Computed properties of LaInS2 (P63/mmc)

LaInS2 was modelled from ScInS2 (P63/mmc; itself a constructed crystal) by replacing Sc by La.

Method
We optimised the atoms and lattice with plane-wave HSE06 in our DFT code, keeping the symmetry. We then ran mBEEF (VASP) on the result. For comparison we relaxed it with r2SCAN (our DFT code) and the machine-learned potential MACE-MPA-0.

Computing times, on virtual CPUs of a shared AMD EPYC server
Method | k-points | One run
HSE06 (our DFT code) | 7×7×2 | 77 s on 2 CPUs
HSE06 (VASP) | 4×4×1 | not given
r2SCAN (our DFT code) | 7×7×2 | 29 s on 1 CPU
mBEEF (VASP) | 7×7×2 | not given
mBJ (VASP) | 7×7×2 | not given
LC-ωPBE (our DFT code) | 4×4×1 | 64 s on 1 CPU
MACE-MPA-0 | n/a | under 1 s on 1 CPU
One run is the wall time to compute the 8-atom cell from scratch, at fixed geometry with those k-points, plus any analysis of its bands, orbitals and charges, which differs between methods. Semilocal runs correct the energies, forces and stresses of HSE06 (VASP) for a coarse k-mesh, and a single run's time leaves them out.

The formation energy's elemental references include the S8 molecule. mBEEF is a meta-GGA that was fitted to molecules, solids and adsorption together. mBEEF typically makes a semiconductor's gap 0.5 eV too narrow.

Properties
Property | Method and value
Band gap (eV) | HSE06 gives 1.99, r2SCAN gives 1.63, mBEEF gives 1.83
Formation energy (eV/atom) | HSE06 gives −1.570, r2SCAN gives −1.644, MACE-MPA-0 gives −1.429
Volume per atom (Å³) | HSE06 gives 29.12, r2SCAN gives 29.09, MACE-MPA-0 gives 29.73
Bulk modulus (GPa) | MACE-MPA-0 gives 29
Harmonic-mean electron mass (m_e) | r2SCAN gives 0.662, mBEEF gives 0.740
Harmonic-mean hole mass (m_e) | r2SCAN gives 0.41, mBEEF gives 0.45
Shear modulus (GPa) | MACE-MPA-0 gives 16
Debye temperature from elasticity (K) | MACE-MPA-0 gives 204

In HSE06 the gap is indirect; the valence edge is mainly S p and In s. LC-ωPBE typically makes a semiconductor's gap 4.5 eV too wide. The hybrid LC-ωPBE in our DFT code disagrees on the band gap, giving 6.12 eV.

Stability
At 0 K, PBEsol in our DFT code finds a vibration that is very soft or unstable.

Structure
The crystal is hexagonal, P63/mmc (No. 194), with a = 4.237 Å, c = 14.986 Å. Its sites are S 4f (2/3, 1/3, 0.1033); La 2a (0, 0, 0); In 2c (1/3, 2/3, 1/4). La has 6 S at 2.89 Å; In has 6 S at 3.29 Å.